Relaxed structures: amorphous SiO2/HfO2 with an oxide layer of 75% Ba and 25% Bi

Each slab has the added oxide between SiO2 below and HfO2 above. Learned potentials melted, quenched and relaxed it. DFT then relaxed only its middle, for up to 12 steps.

A slab (Ba6Bi2Hf24O105Si24), relaxed in r2SCAN:
161
Lattice="10.5 0 0 0 10.5 0 0 0 30" pbc="T T F"
O 4.413 2.258 5.386
O 3.94 5.146 5.436
O 2.058 3.404 5.574
O 4.41 7.723 5.69
O 2.868 0.084 5.846
O 1.858 6.798 5.845
O 5.436 10.142 5.777
Si 3.628 3.621 5.92
O 9.622 7.086 5.894
Si 4.308 0.776 6.134
O 0.536 1.276 6.083
O 7.02 7.79 6.051
Si 3.434 6.524 6.172
Si 5.616 8.594 6.341
O 0.703 9.109 6.264
O 10.113 3.799 6.415
Si 0.883 2.815 6.504
O 7.891 5.193 6.524
Si 0.564 7.515 6.522
Si 8.194 6.815 6.645
Si 1.424 10.497 6.583
O 8.135 2.381 7.236
Si 8.693 3.921 7.189
O 3.928 3.719 7.508
O 4.317 1.161 7.726
O 3.536 6.479 7.782
O 1.507 2.741 8.02
O 5.439 8.671 7.957
O 0.491 7.145 8.118
O 1.609 0.13 8.205
O 8.406 7.182 8.226
O 6.822 0.281 8.254
Si 7.302 1.797 8.52
Si 4.563 2.6 8.463
O 6.127 2.892 8.561
O 8.848 4.271 8.749
Si 1.221 1.483 9.007
Si 6.03 9.64 9.108
Si 9.74 7.282 9.164
O 10.167 1.367 9.438
Si 3.503 6.022 9.367
O 2.584 4.707 9.825
O 5.023 5.719 9.9
O 7.832 1.904 10.048
O 4.19 2.677 10.006
O 9.995 8.616 10.055
O 7.082 8.872 10.079
O 4.853 10.157 10.149
Si 8.887 4.751 10.247
O 2.869 7.232 10.225
O 9.734 6.11 10.286
O 1.861 2.004 10.384
Si 2.833 3.3 10.593
Si 9.328 1.973 10.692
O 7.421 4.955 10.815
O 9.695 3.581 11.03
Si 5.97 5.553 11.228
Si 7.064 8.437 11.647
Si 10.19 8.596 11.699
O 6.265 7.043 11.845
Si 2.553 7.478 11.813
Si 4.513 9.985 11.754
O 0.908 7.483 12.002
O 9.256 1.34 12.107
O 3.361 8.903 12.086
O 2.856 3.403 12.195
O 8.598 8.264 12.173
O 5.434 4.557 12.35
O 6.028 9.556 12.37
O 4.108 0.905 12.469
O 0.286 9.843 12.464
O 3.1 6.325 12.783
Si 3.184 2.099 13.236
Ba 6.903 1.927 13.295
Ba 0.451 4.219 13.627
O 1.715 1.672 13.678
Hf 10.247 0.663 13.951
O 4.223 2.842 14.236
Bi 4.239 5.11 14.177
O 8.424 10.347 14.151
O 9.451 2.459 14.531
O 2.361 4.892 15.151
Bi 7.028 9.554 15.411
O 0.521 10.428 15.674
O 6.623 1.059 15.917
O 8.572 8.525 16.425
O 2.358 2.305 16.804
Ba 8.415 2.674 16.823
Ba 0.685 7.718 16.785
O 0.013 4.432 16.917
Hf 1.922 4.302 17.084
Hf 1.247 0.76 17.338
Ba 4.759 1.575 17.769
O 2.435 6.119 17.893
O 6.731 6.433 17.907
O 2.144 9.501 17.854
O 10.032 1.246 18.185
Hf 7.914 7.985 18.225
O 6.421 9.448 18.387
O 5.9 3.923 18.802
O 9.563 6.846 18.883
O 2.249 3.958 19.146
O 2.343 1.009 19.225
O 9.316 9.282 19.307
Ba 9.616 4.284 19.511
Hf 5.95 5.96 19.68
O 7.88 2.155 19.768
O 4.498 7.491 19.788
Hf 2.599 5.973 19.91
O 1.501 7.766 19.929
Hf 2.436 9.562 19.867
Hf 9.381 0.788 20.11
O 7.243 7.547 20.241
Hf 5.953 9.096 20.27
O 4.391 2.278 20.364
O 0.367 2.25 20.539
Hf 2.352 2.519 20.533
Hf 6.218 3.027 20.531
Hf 10.068 7.858 20.489
O 4.248 5.061 20.747
O 4.189 10.049 20.72
O 7.345 4.829 20.777
O 0.826 5.442 20.818
O 0.643 9.998 20.797
O 7.575 10.29 20.845
O 2.438 1.242 22.38
O 5.939 1.24 22.378
O 9.44 1.24 22.378
O 2.438 6.493 22.388
O 5.938 6.491 22.383
O 9.443 6.489 22.386
O 2.441 3.967 22.58
O 5.939 3.966 22.579
O 9.442 3.964 22.578
O 2.441 9.215 22.577
O 5.941 9.214 22.575
O 9.445 9.213 22.578
Hf 0.691 5.081 22.872
Hf 4.19 5.081 22.871
Hf 7.692 5.078 22.869
Hf 0.692 10.329 22.864
Hf 4.191 10.329 22.863
Hf 7.693 10.328 22.862
Hf 2.44 2.493 23.966
Hf 5.94 2.491 23.964
Hf 9.441 2.491 23.964
Hf 2.441 7.745 23.97
Hf 5.941 7.744 23.967
Hf 9.443 7.743 23.968
O 0.688 1.197 24.337
O 4.193 1.198 24.334
O 7.691 1.199 24.332
O 0.689 6.448 24.346
O 4.196 6.449 24.343
O 7.688 6.45 24.337
O 0.691 3.638 24.394
O 4.189 3.639 24.394
O 7.691 3.639 24.392
O 0.693 8.89 24.393
O 4.19 8.891 24.39
O 7.693 8.891 24.389

A slab (Ba6Bi2Hf24O105Si24), relaxed in r2SCAN:
161
Lattice="10.5 0 0 0 10.5 0 0 0 30" pbc="T T F"
O 0.461 9.756 5.337
O 0.655 1.933 5.442
O 9.621 7.134 5.532
O 3.019 0.403 5.77
O 9.746 4.379 5.836
Si 1.363 0.512 5.946
Si 9.87 8.713 6.031
O 8.379 9.39 6.02
Si 10.28 2.947 6.427
O 5.738 10.232 6.45
Si 9.252 5.818 6.48
Si 4.124 10.233 6.827
O 7.651 5.815 6.885
O 3.642 8.702 6.888
O 8.962 2.128 6.965
O 4.944 6.432 6.963
Si 7.14 9.61 7.077
O 2.16 6.698 7.426
O 0.056 8.493 7.483
O 1.25 0.537 7.563
Si 3.674 7.267 7.599
O 0.745 3.134 7.743
Si 6.43 6.566 7.678
O 6.796 8.162 7.741
O 10.139 5.967 7.836
Si 0.728 7.141 8.079
O 7.773 0.113 8.191
O 4.055 0.388 8.321
Si 8.644 1.46 8.417
Si 0.999 1.764 8.599
O 10.043 1.309 9.245
O 6.143 5.999 9.2
O 3.961 7.389 9.194
O 7.62 2.285 9.397
O 2.235 1.78 9.638
O 1.068 7.355 9.592
Si 3.331 0.53 9.748
O 2.541 9.68 10.111
Si 4.989 6.613 10.182
O 4.393 0.79 10.947
Si 7.166 2.534 10.992
O 4.287 5.437 11.003
Ba 8.735 9.658 10.984
O 5.64 3.225 11.122
Si 0.601 7.019 11.104
O 9.588 7.381 11.224
O 5.598 7.663 11.26
O 1.175 5.538 11.432
O 8.321 3.585 11.489
Si 1.89 9.429 11.6
O 0.583 10.325 11.718
O 7.271 1.211 11.874
Si 4.574 4.153 11.959
O 1.664 7.897 11.986
O 2.949 3.776 12.337
Si 4.46 0.261 12.508
Si 1.565 4.647 12.683
O 3.08 9.882 12.653
O 0.225 3.675 12.791
Si 5.951 8.104 12.779
Si 9.058 3.942 12.879
O 5.678 9.707 12.85
O 8.886 5.531 13.029
O 7.561 7.952 12.963
Ba 1.573 1.528 13.33
O 5.301 4.491 13.354
O 4.438 1.368 13.646
Si 8.55 6.902 13.77
O 5.198 7.394 14.007
O 9.95 7.669 13.982
O 8.507 3.163 14.158
O 1.739 5.279 14.179
Ba 6.964 1.23 14.625
O 0.785 9.991 14.648
Bi 5.654 5.608 15.075
Si 0.291 8.51 15.057
O 7.81 6.513 15.158
O 1.662 7.663 15.384
O 0.73 2.13 15.565
Si 2.102 6.086 15.57
O 3.684 6.151 15.85
O 9.887 8.879 16.33
Ba 9.689 3.73 16.426
Ba 3.935 9.045 16.391
Hf 0.189 0.4 16.453
Bi 3.437 2.288 16.465
O 5.125 1.096 16.766
O 8.91 1.205 16.817
O 1.327 5.53 16.884
O 2.226 0.613 16.97
Ba 8.721 6.814 17.739
O 6.79 5.062 18.399
O 6.583 7.811 18.519
O 0.176 10.367 18.529
O 0.238 2.371 18.63
O 3.505 2.405 18.58
O 3.633 7.644 18.585
O 7.125 10.363 18.623
O 7.137 2.371 18.713
O 3.733 5.091 18.666
O 0.439 7.562 18.668
O 3.705 10.351 18.818
Hf 8.781 1.039 18.919
Hf 2.018 6.355 18.87
Hf 5.47 0.988 18.982
Hf 1.908 0.925 19.117
Hf 5.356 6.252 19.096
O 9.095 4.684 19.636
Hf 7.231 3.84 20.036
O 1.694 4.768 20.07
Hf 0.083 3.556 20.245
Hf 3.665 3.712 20.205
Hf 0.07 8.809 20.188
Hf 7.139 8.895 20.17
Hf 3.675 8.914 20.267
O 8.92 10.062 20.314
O 1.834 9.967 20.477
O 5.455 10.055 20.497
O 5.242 2.284 20.563
O 8.887 2.289 20.646
O 5.434 4.818 20.561
O 8.841 7.593 20.602
O 1.958 2.264 20.678
O 2.028 7.435 20.668
O 5.333 7.517 20.716
O 0.137 3.428 22.323
O 3.634 3.43 22.321
O 7.136 3.431 22.321
O 0.139 8.681 22.317
O 3.637 8.68 22.319
O 7.14 8.681 22.318
O 0.136 0.902 22.517
O 3.636 0.903 22.514
O 7.138 0.905 22.515
O 0.134 6.153 22.517
O 3.637 6.153 22.516
O 7.135 6.153 22.516
Hf 1.886 2.017 22.805
Hf 5.387 2.018 22.803
Hf 8.888 2.018 22.806
Hf 1.886 7.267 22.801
Hf 5.386 7.268 22.802
Hf 8.884 7.267 22.803
Hf 0.135 4.681 23.907
Hf 3.636 4.68 23.905
Hf 7.134 4.681 23.905
Hf 0.136 9.928 23.904
Hf 3.636 9.931 23.903
Hf 7.137 9.931 23.903
O 1.887 0.576 24.331
O 5.386 0.577 24.327
O 8.886 0.578 24.332
O 1.886 3.385 24.278
O 5.385 3.384 24.276
O 8.887 3.386 24.278
O 1.886 5.826 24.328
O 5.386 5.827 24.33
O 8.882 5.827 24.331
O 1.886 8.635 24.272
O 5.388 8.637 24.273
O 8.886 8.636 24.274

A slab (Ba6Bi2Hf24O105Si24), relaxed in r2SCAN:
161
Lattice="10.5 0 0 0 10.5 0 0 0 30" pbc="T T F"
O 3.448 8.718 5.343
O 0.634 7.739 5.498
O 6.03 9.548 5.473
O 8.596 8.468 5.832
O 4.009 0.845 5.94
O 7.993 0.663 6.105
Si 2.166 7.961 6.069
Si 4.506 9.771 6.055
O 9.42 3.087 6.223
Si 7.485 9.611 6.246
O 9.349 5.873 6.315
O 2.666 6.396 6.295
O 3.148 3.468 6.407
Si 9.773 7.464 6.388
O 10.472 0.589 6.489
Si 9.185 1.55 6.783
Si 3.411 1.947 7.002
Si 9.834 4.478 7.028
Si 2.521 4.906 7.003
O 0.948 4.583 7.177
O 1.863 9.152 7.184
Si 1.078 0.036 7.545
O 2.069 1.305 7.66
O 4.611 9.432 7.652
O 7.209 9.273 7.809
O 10.144 7.732 7.964
O 4.399 2.02 8.3
O 8.902 1.745 8.383
O 3.348 5.159 8.361
O 9.188 4.302 8.517
Si 5.838 8.989 8.607
O 0.243 10.16 8.885
O 5.655 7.423 8.995
Si 9.579 0.762 9.542
Si 10.388 7.636 9.548
Si 4.12 2.087 9.919
Si 3.665 5.138 9.946
Si 9.106 4.96 9.966
O 7.637 5.642 9.955
O 10.272 6.073 9.961
O 1.354 8.098 10.013
O 5.897 9.855 9.975
Si 6.325 6.552 10.212
O 3.574 3.56 10.323
O 9.167 8.384 10.342
O 8.2 0.503 10.374
O 5.151 5.496 10.494
O 2.905 1.214 10.633
O 0.13 1.415 10.568
O 5.585 1.789 10.587
Si 6.632 0.531 10.821
O 2.651 6.02 10.803
O 9.382 3.853 11.143
Si 2.3 7.58 11.249
O 6.827 7.56 11.395
Si 1.469 1.289 11.478
O 3.579 8.386 11.593
Si 8.372 7.974 11.708
O 1.267 2.733 12.257
O 0.752 5.136 12.324
O 9.127 6.697 12.346
O 6.651 0.387 12.439
Si 10.472 3.748 12.38
O 1.506 0.147 12.583
O 1.21 7.576 12.557
O 8.503 9.155 12.778
Si 0.118 6.456 12.942
Bi 3.67 3.864 13.154
Ba 4.154 10.047 13.366
Si 7.501 10.123 13.701
O 9.731 3.686 13.826
O 4.295 2.318 14.287
Bi 0.467 9.722 14.334
O 2.42 4.569 14.507
O 10.318 6.218 14.521
O 6.431 9.213 14.462
O 8.424 0.513 14.651
O 2.375 8.96 14.931
Si 9.494 4.824 15.037
O 7.944 5.136 15.243
O 1.109 0.616 15.785
Ba 6.364 3.175 15.997
Ba 2.147 6.428 16.127
Ba 7.533 7.601 16.249
Ba 2.351 2.837 16.397
O 10.249 4.409 16.396
O 0.335 8.323 16.696
Hf 2.326 9.708 16.843
O 4.409 4.598 16.963
O 3.674 0.654 17.205
O 3.704 8.255 17.23
Ba 9.452 1.012 17.346
O 8.178 3.249 18.075
O 8.64 9.292 18.252
O 8.833 6.424 18.355
O 0.551 2.933 18.493
Hf 9.728 4.529 18.485
O 0.865 6.164 18.5
O 6.158 6.441 18.485
O 6.08 9.798 18.503
O 1.069 9.87 18.487
Hf 10.196 8.048 18.614
O 5.589 2.723 18.66
Hf 4.885 8.095 18.846
Hf 4.757 4.782 18.871
Hf 4.739 0.841 18.984
O 3.748 6.565 19.523
O 2.967 4.217 19.603
O 8.349 1.096 19.849
O 3.009 1.385 19.836
O 3.786 9.52 19.752
Hf 7.292 2.811 19.981
Hf 7.554 9.751 20.032
Hf 7.532 6.382 20.12
Hf 1.6 2.787 20.164
O 8.523 4.547 20.196
Hf 1.935 6.096 20.157
Hf 1.947 10.049 20.245
O 8.722 8.033 20.401
O 1.044 8.052 20.435
O 5.943 1.02 20.637
O 5.998 4.603 20.553
O 6.114 8.055 20.588
O 0.649 1.046 20.711
O 0.638 4.578 20.657
O 1.932 2.818 22.28
O 7.182 2.808 22.281
O 1.934 6.306 22.274
O 7.184 6.31 22.278
O 1.934 9.809 22.279
O 7.185 9.804 22.28
O 4.657 2.807 22.473
O 9.905 2.812 22.471
O 4.659 6.307 22.471
O 9.908 6.31 22.468
O 4.658 9.806 22.471
O 9.91 9.812 22.473
Hf 0.522 1.063 22.763
Hf 5.773 1.057 22.764
Hf 0.525 4.561 22.761
Hf 5.774 4.559 22.763
Hf 0.525 8.058 22.759
Hf 5.777 8.056 22.764
Hf 3.188 2.809 23.862
Hf 8.439 2.809 23.864
Hf 3.189 6.306 23.859
Hf 8.442 6.307 23.861
Hf 3.19 9.806 23.861
Hf 8.44 9.807 23.862
O 1.896 1.064 24.233
O 7.145 1.058 24.234
O 1.897 4.564 24.236
O 7.148 4.561 24.234
O 1.898 8.058 24.23
O 7.149 8.059 24.237
O 4.336 1.055 24.286
O 9.586 1.06 24.289
O 4.339 4.557 24.287
O 9.589 4.559 24.287
O 4.338 8.056 24.287
O 9.59 8.057 24.283

A slab (Ba6Bi2Hf24O105Si24), relaxed in r2SCAN:
161
Lattice="10.5 0 0 0 10.5 0 0 0 30" pbc="T T F"
O 6.463 9.793 5.422
O 0.962 0.732 5.476
O 8.982 10.395 5.483
O 3.79 0.089 5.704
O 9.45 2.54 5.724
O 8.366 7.775 5.66
O 7.145 3.904 5.803
O 9.337 5.275 6.033
Si 7.912 9.303 6.001
Si 9.97 1.032 6.083
O 4.889 5.607 6.106
O 4.597 8.189 6.15
Si 2.286 0.317 6.34
O 4.737 3.018 6.346
Si 5.062 9.721 6.26
Si 8.681 3.822 6.371
Si 5.747 4.28 6.538
Si 9.066 6.73 6.715
Si 4.341 6.861 7.011
O 0.046 7.358 7.045
O 1.889 9.407 7.051
O 2.49 1.681 7.213
O 2.732 6.909 7.356
Si 3.699 2.698 7.536
Si 1.471 7.931 7.609
O 7.829 9.237 7.635
O 9.979 0.842 7.699
O 5.452 10.163 7.799
O 8.748 3.639 7.991
O 8.011 6.479 7.974
O 3.157 4.156 8.076
O 6.177 4.528 8.088
O 5.326 6.929 8.321
O 0.675 4.201 8.715
Si 6.609 5.971 8.695
Si 6.807 9.943 8.689
O 4.516 2.015 8.755
O 7.639 0.841 8.921
Si 9.238 0.81 9.115
O 1.236 8.201 9.206
Si 9.745 3.667 9.264
Si 2.125 3.947 9.357
O 9.723 2.159 9.909
O 9.688 9.95 9.886
O 2.424 2.475 10.04
O 6.285 9.516 10.153
Si 4.027 2.135 10.304
O 6.865 5.935 10.255
Si 0.157 8.683 10.351
O 9.485 4.696 10.472
O 2.171 4.912 10.64
O 9.683 7.372 10.59
O 4.41 0.73 10.989
O 4.562 3.367 11.234
Si 5.906 0.104 11.4
Si 9.752 5.986 11.416
O 7.093 1.059 11.717
O 0.852 9.14 11.69
Si 6.982 6.2 11.832
Si 1.81 4.761 12.247
O 6.774 7.729 12.165
O 0.655 5.965 12.279
Ba 3.181 8.34 12.26
O 8.473 5.852 12.422
O 5.928 5.234 12.551
Ba 9.319 0.44 12.7
Si 4.676 4.18 12.661
O 5.404 9.717 12.693
O 3.299 5.15 12.834
O 1.181 3.55 13.081
Si 6.373 8.625 13.498
O 4.951 3.366 13.971
O 7.649 9.318 14.142
O 5.374 7.664 14.313
O 2.226 8.71 14.529
O 0.593 1 14.592
O 8.742 2.455 14.73
Hf 0.039 3.141 14.873
Bi 0.583 7.109 14.922
Ba 7.237 4.522 15.074
O 9.957 5.023 15.271
Hf 1.589 10.275 15.702
O 3.445 0.522 15.925
O 2.138 6.116 15.891
Ba 3.481 3.458 16.041
Bi 4.088 7.451 16.122
Ba 7.833 0.345 16.259
O 0.311 8.719 16.406
O 5.234 5.645 16.594
O 0.874 2.882 16.653
O 5.567 1.754 16.844
O 5.458 9.455 16.849
Si 4.644 0.388 16.998
O 1.242 0.262 17.652
Ba 0.4 5.464 18.065
O 9.351 3.388 18.34
Hf 0.279 1.964 18.439
O 9.386 7.586 18.38
O 9.383 0.337 18.481
O 4.235 3.793 18.503
O 4.244 7.362 18.48
Hf 0.149 9.138 18.505
O 4.276 0.394 18.581
Hf 5.457 5.552 18.645
O 6.766 0.318 18.764
O 6.787 4.066 18.925
O 6.743 7.091 18.999
Hf 5.622 2.118 19.082
Hf 5.626 9.051 19.104
O 1.675 8.225 19.239
O 1.657 2.835 19.443
O 2.05 5.561 19.987
Hf 8.442 3.643 20.106
Hf 8.411 7.446 20.117
Hf 8.245 0.335 20.203
Hf 3.109 3.844 20.221
Hf 3.083 7.282 20.193
O 7.153 2.077 20.444
O 9.719 2.001 20.537
O 9.221 5.548 20.455
O 4.563 5.581 20.544
O 7.164 9.078 20.454
O 9.724 9.119 20.506
O 4.455 2.288 20.642
O 4.424 8.862 20.625
O 3.251 0.317 22.283
O 8.504 0.323 22.269
O 3.252 3.807 22.29
O 8.504 3.819 22.269
O 3.254 7.305 22.283
O 8.507 7.317 22.267
O 0.529 0.319 22.479
O 5.775 0.319 22.467
O 0.53 3.817 22.482
O 5.777 3.817 22.472
O 0.532 7.32 22.474
O 5.778 7.315 22.463
Hf 4.657 2.067 22.769
Hf 9.914 2.069 22.761
Hf 4.66 5.565 22.768
Hf 9.915 5.569 22.757
Hf 4.661 9.065 22.76
Hf 9.916 9.069 22.758
Hf 7.248 7.319 23.849
Hf 1.997 0.315 23.87
Hf 7.245 0.32 23.852
Hf 1.995 3.814 23.874
Hf 7.249 3.82 23.854
Hf 1.997 7.314 23.868
O 3.288 2.059 24.247
O 8.536 2.073 24.226
O 3.287 5.564 24.242
O 8.537 5.573 24.221
O 3.288 9.06 24.231
O 8.536 9.07 24.219
O 0.845 2.066 24.298
O 6.096 2.069 24.288
O 0.844 5.569 24.294
O 6.097 5.572 24.288
O 0.846 9.067 24.295
O 6.097 9.069 24.282

A slab (Ba6Bi2Hf24O105Si24), relaxed in r2SCAN:
161
Lattice="10.5 0 0 0 10.5 0 0 0 30" pbc="T T F"
O 3.967 4.629 5.248
O 3.258 1.998 5.483
O 1.226 3.705 5.539
O 4.621 7.228 5.581
Si 2.859 3.557 5.843
O 6.643 5.344 5.911
Si 5.016 5.669 5.995
O 6.356 9.007 6.245
O 9.648 1.973 6.311
O 9.304 4.615 6.291
O 8.404 7.239 6.349
O 3.869 9.921 6.3
Si 10.417 3.417 6.522
Si 4.815 8.59 6.515
O 8.76 9.915 6.472
Si 3.644 0.997 6.73
Si 8.084 5.656 6.676
Si 7.81 8.662 6.877
Si 8.967 0.831 7.26
O 5.014 1.647 7.319
O 2.965 3.715 7.454
O 4.716 5.544 7.573
O 7.546 1.38 7.818
O 2.458 1.23 7.872
O 0.539 3.223 8.04
O 4.599 8.04 8.044
O 2.336 6.853 8.228
O 8.011 5.58 8.304
Si 2.073 2.758 8.407
Si 6.07 1.26 8.466
Si 3.93 6.607 8.47
O 7.625 8.585 8.51
O 9.85 0.458 8.555
O 5.637 10.237 8.834
O 10.43 6.488 9.028
O 0.984 8.976 9.12
Si 1.225 7.386 9.309
Si 9.062 5.761 9.502
Si 6.58 9.166 9.623
O 5.92 2.198 9.748
Si 0.084 10.196 9.797
O 2.516 3.152 9.88
O 4.348 6.096 9.949
O 9.241 4.329 10.227
O 8.358 6.791 10.511
O 5.579 8.233 10.508
O 0.904 0.864 10.624
O 1.756 7.27 10.826
O 7.364 9.911 10.8
O 9.777 9.456 11
Si 5.102 6.836 11.178
Si 5.851 2.453 11.369
Si 2.99 3.548 11.376
O 4.599 3.547 11.54
O 7.324 3.094 11.726
Si 8.801 3.777 11.713
Ba 3.435 9.971 11.75
O 2.397 4.961 11.861
O 6.323 6.18 11.99
Si 7.925 6.532 12.041
Si 8.448 9.517 11.957
Si 0.728 1.64 12.129
O 9.993 2.734 12.101
O 5.408 1.17 12.201
Si 2.365 6.546 12.159
O 3.92 7.119 12.231
O 2.225 2.415 12.266
O 8.664 5.189 12.579
O 8.193 8.014 12.671
O 8.372 0.087 13.128
O 0.813 0.634 13.33
O 1.668 7.031 13.478
O 3.435 9.354 14.044
Bi 6.591 0.446 14.432
Ba 2.81 1.237 14.908
O 6.723 2.334 15.125
Hf 2.515 7.928 15.138
O 9.521 4.6 15.437
Bi 9.558 8.958 15.496
O 3.796 6.756 16.03
O 7.918 10.171 15.951
Ba 9.278 2.291 16.246
Ba 6.295 4.949 16.307
O 1.12 6.768 16.267
O 8.623 7.307 16.301
O 2.254 9.474 16.448
O 1.165 1.337 16.653
Hf 9.843 5.729 16.932
Hf 2.58 5.736 17.427
O 10.302 9.7 17.393
Si 1.278 10.421 17.422
O 4.059 4.392 17.746
O 8.273 4.336 17.763
O 0.935 4.545 17.826
Ba 4.195 9.003 18.474
Ba 8.126 8.666 18.68
O 2.097 0.05 18.799
O 9.679 6.728 18.881
O 2.672 6.993 18.87
O 5.977 7.349 18.987
O 9.561 2.115 19.194
O 6.062 2.196 19.2
O 2.54 2.673 19.536
Hf 7.837 3.443 19.518
Hf 0.645 3.553 19.661
Hf 4.456 3.598 19.653
O 6.333 4.685 19.919
O 9.307 4.435 20.416
O 4.282 0.05 20.502
O 7.739 10.441 20.528
O 1.162 5.177 20.636
Hf 2.383 0.933 20.702
O 4.039 5.229 20.674
Hf 5.908 6.505 20.726
Hf 9.754 6.357 20.8
Hf 9.506 0.937 20.926
Hf 6.015 1.017 20.902
Hf 2.551 6.627 20.886
O 0.64 10.398 20.887
O 7.846 7.231 21.181
O 0.723 2.366 21.334
O 7.755 2.372 21.349
O 0.8 7.611 21.349
O 4.287 7.708 21.306
O 4.456 2.456 21.356
O 2.549 1.179 22.982
O 6.046 1.181 22.98
O 9.544 1.178 22.977
O 2.549 6.429 22.98
O 6.042 6.429 22.982
O 9.547 6.428 22.978
O 2.55 3.706 23.173
O 6.043 3.707 23.175
O 9.549 3.704 23.173
O 2.55 8.955 23.174
O 6.045 8.957 23.172
O 9.547 8.956 23.173
Hf 0.799 2.59 23.461
Hf 4.296 2.588 23.465
Hf 7.796 2.59 23.462
Hf 0.797 7.841 23.459
Hf 4.297 7.839 23.463
Hf 7.796 7.841 23.462
Hf 2.549 5.175 24.564
Hf 6.046 5.175 24.566
Hf 9.548 5.175 24.561
Hf 2.55 10.425 24.565
Hf 6.048 10.426 24.564
Hf 9.548 10.428 24.562
O 0.793 1.221 24.934
O 4.301 1.219 24.94
O 7.799 1.22 24.937
O 0.794 6.47 24.931
O 4.297 6.468 24.938
O 7.799 6.467 24.932
O 0.8 4.027 24.988
O 4.295 4.025 24.995
O 7.796 4.026 24.988
O 0.8 9.28 24.986
O 4.298 9.276 24.991
O 7.796 9.278 24.988

A slab (Ba6Bi2Hf24O105Si24), relaxed in r2SCAN:
161
Lattice="10.5 0 0 0 10.5 0 0 0 30" pbc="T T F"
O 2.502 4.258 5.282
O 5.231 5.897 5.504
O 10.445 3.09 5.701
Si 3.899 4.96 5.932
O 7.493 2.953 6.126
O 7.966 6.501 6.161
Si 1.437 3.488 6.295
O 4.702 3.563 6.26
Si 9.06 3.06 6.641
Si 6.396 6.218 6.648
O 0.376 6.528 6.674
O 3.147 6.063 6.904
O 2.119 2.193 6.959
Si 6.14 3.351 7.009
Si 9.309 6.097 7.044
O 9.16 4.525 7.285
O 5.918 7.503 7.504
O 6.425 4.864 7.586
Si 1.668 5.991 7.595
O 9.197 1.808 7.674
O 1.319 4.409 7.655
O 5.834 2.175 8.078
O 5.696 10.062 8.243
O 3.481 0.656 8.324
Si 2.323 1.757 8.512
O 9.209 6.753 8.492
Si 5.029 0.92 8.743
Si 6.169 8.598 8.664
O 7.749 8.847 8.855
O 0.892 1.212 9.033
O 10.463 9.062 8.963
O 1.892 6.64 9.074
Si 9.854 1.72 9.157
Si 9.117 8.15 9.254
O 3.106 2.856 9.463
O 9.666 3.061 10.055
O 5.488 8.177 10.075
O 9.286 0.556 10.168
O 5.08 1.239 10.31
O 10.24 5.546 10.323
Si 10.282 9.77 10.442
Si 1.258 6.077 10.454
Si 4.26 2.625 10.633
O 5.41 3.75 10.751
O 9.248 8.511 10.91
Si 9.481 4.322 11.076
O 7.923 4.675 11.328
O 2.055 4.889 11.268
O 1.214 7.364 11.431
O 1.009 10.126 11.401
Si 5.154 8.22 11.695
O 3.425 2.305 11.936
O 3.751 7.353 11.924
Si 6.523 3.979 11.961
O 6.359 7.344 12.421
O 5.059 9.629 12.395
O 10.355 4.249 12.503
Si 2.318 7.373 12.638
Ba 7.373 0.284 12.791
O 7.016 2.709 12.756
Si 1.459 4.607 12.788
O 5.657 4.918 12.973
Si 1.102 10.089 13.047
Si 3.025 2.108 13.463
O 1.787 6.061 13.52
O 1.979 8.73 13.468
O 1.973 0.841 13.591
O 2.078 3.451 13.714
Si 5.961 6.356 13.703
O 10.146 10.03 13.656
Ba 9.14 7.585 13.769
O 4.199 1.904 14.491
O 7.309 6.029 14.548
O 4.741 6.931 14.554
O 7.318 9.048 14.825
Ba 4.222 9.548 15.111
O 7.737 1.055 15.391
Ba 6.904 3.409 15.513
Si 7.434 10.097 16.088
Ba 10.395 1.006 16.172
Bi 3.558 6.275 16.741
Ba 3.259 2.261 16.855
O 8.624 5.092 16.925
Bi 7.236 6.649 16.869
O 5.984 10.049 16.878
O 2.108 10.386 16.86
O 2.317 4.666 17.017
O 5.443 5.206 16.955
O 8.765 9.737 16.977
O 0.143 0.705 18.674
O 3.923 0.729 18.743
O 3.793 8.669 18.723
O 0.271 3.4 18.767
O 7.176 3.434 18.819
O 0.294 5.92 18.819
O 3.75 5.983 18.842
O 7.333 0.66 18.869
O 7.199 5.939 18.902
O 7.258 8.58 18.883
O 0.316 8.694 18.863
Hf 2.025 9.977 18.865
O 3.824 3.448 18.98
Hf 9.073 4.753 19.048
Hf 9.018 9.938 19.141
Hf 5.598 10.013 19.073
Hf 1.933 4.733 19.189
Hf 5.517 4.711 19.285
Hf 0.252 2.052 20.326
O 2.021 0.947 20.36
Hf 3.81 2.005 20.417
Hf 7.314 2.071 20.361
Hf 0.297 7.342 20.36
Hf 3.743 7.442 20.388
O 9.02 6.195 20.529
Hf 7.262 7.336 20.451
O 5.561 0.934 20.611
O 9.06 0.92 20.635
O 2.037 6.202 20.615
O 9.028 3.478 20.745
O 5.476 6.198 20.662
O 1.971 3.457 20.816
O 2.08 8.741 20.785
O 9.017 8.709 20.823
O 5.497 8.753 20.794
O 5.554 3.456 20.871
O 0.275 2.336 22.499
O 3.772 2.336 22.499
O 7.274 2.339 22.498
O 0.276 7.587 22.501
O 3.773 7.587 22.502
O 7.277 7.588 22.501
O 0.281 4.864 22.696
O 3.779 4.863 22.695
O 7.28 4.865 22.693
O 0.279 10.113 22.695
O 3.778 10.112 22.695
O 7.279 10.114 22.692
Hf 2.029 3.748 22.985
Hf 5.529 3.75 22.983
Hf 9.029 3.75 22.983
Hf 2.028 8.999 22.987
Hf 5.528 9 22.984
Hf 9.028 9 22.985
Hf 0.279 1.085 24.083
Hf 3.779 1.086 24.083
Hf 7.28 1.086 24.082
Hf 0.281 6.335 24.085
Hf 3.781 6.333 24.085
Hf 7.28 6.335 24.085
O 2.025 2.378 24.458
O 5.526 2.38 24.454
O 9.026 2.38 24.454
O 2.032 5.187 24.51
O 5.532 5.188 24.509
O 9.03 5.188 24.509
O 2.026 7.628 24.46
O 5.526 7.629 24.457
O 9.029 7.629 24.459
O 2.03 10.437 24.509
O 5.53 10.438 24.508
O 9.029 10.438 24.509
